Relaxed surfaces of Mg5Si3 (I4/mcm)

Miller indices refer to the conventional cell with roughly a = 6.9 Å, c = 13.0 Å. A slab's termination, or an adsorbate's site, needn't be the most stable one. Unless it was free, the lattice is the bulk crystal's, which may come from another functional.

A (102) slab (50 Mg and 30 Si atoms), relaxed in PBEsol:
80
Lattice="6.7294 0 0 0 19.0898 0 0 0 25.0433" pbc="T T F"
Si 4.232 0.563 6.982
Si 2.497 10.107 6.982
Mg 2.33 7.286 7.353
Mg 4.399 16.831 7.353
Mg 5.291 2.933 7.693
Mg 1.438 12.478 7.693
Mg 6.724 0.125 7.819
Mg 0.005 9.669 7.819
Si 3.394 4.807 7.908
Si 3.335 14.352 7.908
Mg 5.404 6.599 8.08
Mg 1.326 16.144 8.08
Mg 2.346 2.289 8.263
Si 4.213 9.042 8.252
Mg 4.383 11.834 8.263
Si 2.517 18.587 8.252
Si 0.786 7.745 9.503
Si 5.943 17.29 9.503
Mg 1.26 4.948 9.637
Mg 5.469 14.493 9.637
Mg 4.549 0.605 9.89
Si 0.113 2.408 9.945
Mg 2.181 10.149 9.89
Si 6.616 11.953 9.945
Mg 4.617 4.269 10.312
Mg 3.35 7.294 10.275
Mg 2.112 13.814 10.312
Mg 3.38 16.839 10.275
Mg 5.52 9.449 10.708
Mg 1.21 18.994 10.708
Si 5.915 6.671 10.851
Si 0.814 16.216 10.851
Mg 2.249 2.556 11.836
Mg 4.48 12.101 11.836
Si 2.517 5.453 12.028
Si 4.213 14.998 12.028
Si 3.488 0.028 12.522
Mg 5.633 1.807 12.527
Mg 0 4.8 12.522
Mg 1.096 7.794 12.517
Si 3.241 9.573 12.522
Mg 1.096 11.352 12.527
Mg 0 14.345 12.522
Mg 5.633 17.339 12.517
Si 4.213 4.148 13.015
Si 2.517 13.692 13.015
Mg 4.48 7.045 13.207
Mg 2.249 16.59 13.207
Si 0.814 2.93 14.193
Si 5.915 12.475 14.193
Mg 1.21 0.152 14.335
Mg 5.52 9.697 14.335
Mg 2.112 5.332 14.732
Mg 4.617 14.876 14.732
Mg 3.38 2.307 14.769
Mg 3.35 11.852 14.769
Si 6.616 7.193 15.099
Si 0.113 16.738 15.099
Mg 2.181 8.996 15.153
Mg 4.549 18.541 15.153
Mg 5.469 4.653 15.406
Mg 1.26 14.198 15.406
Si 5.943 1.856 15.54
Si 0.786 11.401 15.54
Si 2.517 0.559 16.791
Mg 4.383 7.312 16.78
Si 4.213 10.104 16.791
Mg 2.346 16.857 16.78
Mg 1.326 3.002 16.963
Mg 5.404 12.547 16.963
Si 3.335 4.794 17.136
Si 3.394 14.339 17.136
Mg 0.005 9.476 17.225
Mg 6.724 19.021 17.225
Mg 1.438 6.668 17.35
Mg 5.291 16.212 17.35
Mg 4.399 2.315 17.69
Mg 2.33 11.86 17.69
Si 2.497 9.038 18.061
Si 4.232 18.583 18.061

A (114) slab (80 Mg and 48 Si atoms), relaxed in PBEsol:
128
Lattice="12.6108 0 0 5.4289 17.6267 0 0 0 25.3521" pbc="T T F"
Si 1.592 2.048 7.233
Si 13.372 4.085 7.247
Mg 5.086 14.844 7.503
Mg 8.605 6.152 7.551
Si 11.053 7.235 7.827
Si 7.576 15.78 7.782
Mg 3.392 3.969 7.95
Mg 12.231 12.688 8.19
Mg 8.097 2.684 8.319
Mg 5.907 8.153 8.328
Mg 4.511 11.485 8.321
Mg 14.826 16.982 8.313
Mg 0.202 0.025 8.505
Mg 3.337 0.471 8.588
Mg 10.973 4.546 8.552
Mg 13.527 6.421 8.615
Mg 9.153 8.884 8.704
Mg 12.215 9.46 8.696
Si 7.096 10.6 8.736
Si 14.39 11.106 8.735
Mg 7.375 13.265 8.659
Mg 9.955 15.006 8.683
Si 12.649 15.327 8.728
Si 10.662 1.782 8.802
Si 5.412 2.302 8.754
Si 3.685 6.569 8.773
Mg 14.827 13.754 9.341
Mg 5.839 4.954 9.379
Mg 13.173 2.809 9.71
Mg 9.77 11.682 9.71
Si 8.588 4.793 9.945
Si 4.965 13.613 9.935
Si 16.693 15.801 9.859
Mg 6.505 0.067 9.974
Si 7.689 6.961 10.007
Mg 2.92 8.924 9.982
Mg 6.85 15.64 10.445
Mg 10.455 6.831 10.502
Si 9.114 1.156 10.561
Si 5.604 9.985 10.568
Si 1.734 0.725 11.118
Mg 4.009 2.341 11.099
Mg 2.71 5.543 11.113
Mg 13.022 11.184 11.125
Mg 11.741 14.323 11.12
Mg 7.132 2.902 11.189
Si 12.555 5.104 11.172
Mg 5.325 7.333 11.192
Mg 16.169 11.715 11.191
Si 8.943 13.898 11.198
Mg 14.371 16.134 11.193
Si 10.718 9.528 11.256
Mg 11.583 0.342 11.5
Mg 10.311 3.446 11.571
Mg 6.709 12.277 11.597
Mg 7.986 9.122 11.67
Si 5.481 4.807 12.141
Mg 12.964 7.851 12.077
Si 14.496 13.612 12.119
Mg 9.362 16.659 12.052
Mg 16.996 14.627 12.536
Mg 7.964 5.814 12.61
Si 5.885 1.066 12.666
Mg 1.098 3.016 12.742
Si 3.177 7.765 12.686
Si 14.912 9.899 12.674
Si 12.19 16.558 12.678
Mg 10.106 11.83 12.817
Si 3.581 4.024 13.211
Si 12.606 12.845 13.233
Mg 8.71 0.98 13.275
Mg 5.129 9.798 13.3
Mg 6.505 17.335 13.682
Mg 11.362 5.384 13.781
Mg 7.782 14.18 13.755
Mg 10.09 8.489 13.852
Si 16.384 16.929 14.096
Mg 3.737 1.498 14.16
Mg 6.353 3.288 14.239
Si 9.118 3.727 14.18
Mg 1.931 5.929 14.163
Si 7.328 8.106 14.234
Mg 12.731 10.323 14.159
Mg 15.361 12.134 14.232
Si 5.549 12.559 14.154
Mg 10.933 14.742 14.161
Mg 14.08 15.274 14.227
Mg 5.053 6.49 14.253
Si 12.559 7.675 14.791
Si 8.887 16.472 14.784
Mg 11.218 2 14.85
Mg 7.641 10.817 14.907
Si 1.373 1.869 15.345
Si 13.085 4.038 15.407
Mg 15.168 8.764 15.378
Si 9.526 12.844 15.417
Mg 11.571 17.533 15.37
Si 10.409 10.656 15.493
Mg 8.5 6.022 15.642
Mg 4.721 14.776 15.642
Mg 3.223 3.877 15.973
Mg 12.275 12.703 16.012
Si 5.377 2.262 16.579
Si 3.651 6.529 16.598
Si 11.011 7.048 16.55
Si 14.453 11.13 16.624
Si 12.712 15.351 16.617
Si 7.395 15.858 16.616
Mg 17.949 17.573 16.648
Mg 8.146 2.41 16.737
Mg 4.536 11.451 16.669
Mg 7.116 13.192 16.693
Mg 14.887 16.997 16.656
Mg 10.701 4.285 16.8
Mg 5.725 8.36 16.765
Mg 8.86 8.805 16.847
Mg 3.155 0.678 17.024
Mg 13.576 6.146 17.033
Mg 12.276 9.475 17.039
Mg 9.98 14.972 17.031
Mg 14.871 13.769 17.162
Mg 5.67 4.862 17.402
Si 10.62 1.595 17.525
Si 6.915 10.677 17.57
Mg 13.068 2.679 17.801
Mg 9.405 11.614 17.849
Si 8.301 4.746 18.105
Si 7.47 6.783 18.119
